Relaxed surfaces of Ni2PGe2 (P21/m)

Miller indices refer to the conventional cell with roughly a = 8.7 Å, b = 3.4 Å, c = 4.9 Å, beta = 104.5°. A slab's termination, or an adsorbate's site, needn't be the most stable one. Unless it was free, the lattice is the bulk crystal's, which may come from another functional.

A (100) slab (8 Ge, 8 Ni and 4 P atoms), relaxed in PBEsol:
20
Lattice="3.4253 0 0 0 4.9183 0 0 0 30.1355" pbc="T T F"
Ge 2.569 1.126 7.417
Ge 0.856 4.224 8.314
Ni 2.569 2.77 9.198
Ni 2.569 0.341 9.801
P 0.856 1.77 10.294
P 2.569 3.733 11.378
Ni 0.856 0.222 11.807
Ni 0.856 2.68 12.405
Ge 2.569 1.203 13.256
Ge 0.856 3.289 14.666
Ge 2.569 0.045 15.469
Ge 0.856 2.131 16.879
Ni 2.569 0.654 17.731
Ni 2.569 3.112 18.329
P 0.856 4.519 18.758
P 2.569 1.564 19.842
Ni 0.856 2.993 20.335
Ni 0.856 0.564 20.937
Ge 2.569 4.028 21.821
Ge 0.856 2.208 22.718
